Relaxed structures: MgCd3Hf4Bi4

In MgCd3Hf4Bi4, every Hf atom was replaced by Ti, Zr or Nb. Each began in the structure of MgCd3Hf4Bi4, and the atoms and the lattice relaxed within its symmetry.

MgCd3Hf4Bi4 (Amm2), relaxed in PBEsol (VASP):
{"group": "Amm2", "cell": {"a": 6.238, "b": 6.24, "c": 14.775}, "sites": [["Bi", "2a", 0, 0, 0.3498], ["Bi", "2a", 0, 0, 0.6527], ["Bi", "2b", 0.5, 0, 0.1496], ["Bi", "2b", 0.5, 0, 0.8508], ["Cd", "2a", 0, 0, 0.1431], ["Cd", "2a", 0, 0, 0.8587], ["Cd", "2b", 0.5, 0, 0.6445], ["Hf", "8f", 0.2503, 0.248, 0.5004], ["Mg", "2b", 0.5, 0, 0.3491]]}

MgCd3Hf4Bi4 (Amm2), relaxed in r2SCAN-L (VASP):
{"group": "Amm2", "cell": {"a": 6.335, "b": 6.338, "c": 14.867}, "sites": [["Bi", "2a", 0, 0, 0.3511], ["Bi", "2a", 0, 0, 0.6506], ["Bi", "2b", 0.5, 0, 0.1494], ["Bi", "2b", 0.5, 0, 0.8519], ["Cd", "2a", 0, 0, 0.1423], ["Cd", "2a", 0, 0, 0.8591], ["Cd", "2b", 0.5, 0, 0.644], ["Hf", "8f", 0.2509, 0.2481, 0.5003], ["Mg", "2b", 0.5, 0, 0.3505]]}

MgCd3Ti4Bi4 (Amm2), relaxed in PBEsol (VASP):
{"group": "Amm2", "cell": {"a": 6.128, "b": 6.131, "c": 14.182}, "sites": [["Bi", "2a", 0, 0, 0.3528], ["Bi", "2a", 0, 0, 0.6502], ["Bi", "2b", 0.5, 0, 0.1439], ["Bi", "2b", 0.5, 0, 0.8566], ["Cd", "2a", 0, 0, 0.1364], ["Cd", "2a", 0, 0, 0.8655], ["Cd", "2b", 0.5, 0, 0.6428], ["Mg", "2b", 0.5, 0, 0.3502], ["Ti", "8f", 0.2512, 0.2415, 0.5004]]}

MgCd3Ti4Bi4 (Amm2), relaxed in r2SCAN-L (VASP):
{"group": "Amm2", "cell": {"a": 6.206, "b": 6.207, "c": 14.348}, "sites": [["Bi", "2a", 0, 0, 0.3547], ["Bi", "2a", 0, 0, 0.6472], ["Bi", "2b", 0.5, 0, 0.1458], ["Bi", "2b", 0.5, 0, 0.8558], ["Cd", "2a", 0, 0, 0.1369], ["Cd", "2a", 0, 0, 0.8641], ["Cd", "2b", 0.5, 0, 0.641], ["Mg", "2b", 0.5, 0, 0.3535], ["Ti", "8f", 0.2531, 0.2461, 0.5002]]}

MgCd3Zr4Bi4 (Amm2), relaxed in PBEsol (VASP):
{"group": "Amm2", "cell": {"a": 6.278, "b": 6.28, "c": 14.792}, "sites": [["Bi", "2a", 0, 0, 0.3498], ["Bi", "2a", 0, 0, 0.6528], ["Bi", "2b", 0.5, 0, 0.1496], ["Bi", "2b", 0.5, 0, 0.8507], ["Cd", "2a", 0, 0, 0.1453], ["Cd", "2a", 0, 0, 0.8565], ["Cd", "2b", 0.5, 0, 0.6463], ["Mg", "2b", 0.5, 0, 0.3472], ["Zr", "8f", 0.2499, 0.2483, 0.5005]]}

MgCd3Zr4Bi4 (Amm2), relaxed in r2SCAN-L (VASP):
{"group": "Amm2", "cell": {"a": 6.386, "b": 6.387, "c": 14.897}, "sites": [["Bi", "2a", 0, 0, 0.3511], ["Bi", "2a", 0, 0, 0.6505], ["Bi", "2b", 0.5, 0, 0.1494], ["Bi", "2b", 0.5, 0, 0.8516], ["Cd", "2a", 0, 0, 0.1451], ["Cd", "2a", 0, 0, 0.8563], ["Cd", "2b", 0.5, 0, 0.646], ["Mg", "2b", 0.5, 0, 0.3487], ["Zr", "8f", 0.2504, 0.2487, 0.5003]]}

MgCd3Nb4Bi4 (Amm2), relaxed in PBEsol (VASP):
{"group": "Amm2", "cell": {"a": 6.098, "b": 6.098, "c": 14.502}, "sites": [["Bi", "2a", 0, 0, 0.3468], ["Bi", "2a", 0, 0, 0.6507], ["Bi", "2b", 0.5, 0, 0.1479], ["Bi", "2b", 0.5, 0, 0.8512], ["Cd", "2a", 0, 0, 0.1357], ["Cd", "2a", 0, 0, 0.8639], ["Cd", "2b", 0.5, 0, 0.3571], ["Mg", "2b", 0.5, 0, 0.6477], ["Nb", "8f", 0.2535, 0.2433, 0.4998]]}

MgCd3Nb4Bi4 (Amm2), relaxed in r2SCAN-L (VASP):
{"group": "Amm2", "cell": {"a": 6.173, "b": 6.174, "c": 14.686}, "sites": [["Bi", "2a", 0, 0, 0.3498], ["Bi", "2a", 0, 0, 0.6517], ["Bi", "2b", 0.5, 0, 0.1491], ["Bi", "2b", 0.5, 0, 0.8524], ["Cd", "2a", 0, 0, 0.1344], ["Cd", "2a", 0, 0, 0.8653], ["Cd", "2b", 0.5, 0, 0.6434], ["Mg", "2b", 0.5, 0, 0.3538], ["Nb", "8f", 0.2557, 0.2418, 0.5]]}

MgCd3Nb4Bi4 (Amm2), held on the lattice of MgCd3Hf4Bi4, relaxed in r2SCAN (VASP):
{"group": "Amm2", "cell": {"a": 6.32, "b": 6.322, "c": 14.816}, "sites": [["Bi", "2a", 0, 0, 0.3521], ["Bi", "2a", 0, 0, 0.6497], ["Bi", "2b", 0.5, 0, 0.1423], ["Bi", "2b", 0.5, 0, 0.8586], ["Cd", "2a", 0, 0, 0.1217], ["Cd", "2a", 0, 0, 0.8782], ["Cd", "2b", 0.5, 0, 0.6519], ["Mg", "2b", 0.5, 0, 0.3453], ["Nb", "8f", 0.2693, 0.2228, 0.5001]]}

MgCd3Nb4Bi4 (Amm2), held on the lattice of MgCd3Hf4Bi4, relaxed in PBEsol (VASP):
{"group": "Amm2", "cell": {"a": 6.238, "b": 6.24, "c": 14.776}, "sites": [["Bi", "2a", 0, 0, 0.3508], ["Bi", "2a", 0, 0, 0.6519], ["Bi", "2b", 0.5, 0, 0.1435], ["Bi", "2b", 0.5, 0, 0.857], ["Cd", "2a", 0, 0, 0.1255], ["Cd", "2a", 0, 0, 0.8747], ["Cd", "2b", 0.5, 0, 0.6469], ["Mg", "2b", 0.5, 0, 0.3486], ["Nb", "8f", 0.2616, 0.2296, 0.5002]]}

MgCd3Nb4Bi4 (Amm2), held on the lattice of MgCd3Hf4Bi4, relaxed in r2SCAN-L (VASP):
{"group": "Amm2", "cell": {"a": 6.335, "b": 6.339, "c": 14.868}, "sites": [["Bi", "2a", 0, 0, 0.3517], ["Bi", "2a", 0, 0, 0.6492], ["Bi", "2b", 0.5, 0, 0.1429], ["Bi", "2b", 0.5, 0, 0.8582], ["Cd", "2a", 0, 0, 0.1205], ["Cd", "2a", 0, 0, 0.879], ["Cd", "2b", 0.5, 0, 0.6516], ["Mg", "2b", 0.5, 0, 0.3474], ["Nb", "8f", 0.2698, 0.2226, 0.4999]]}
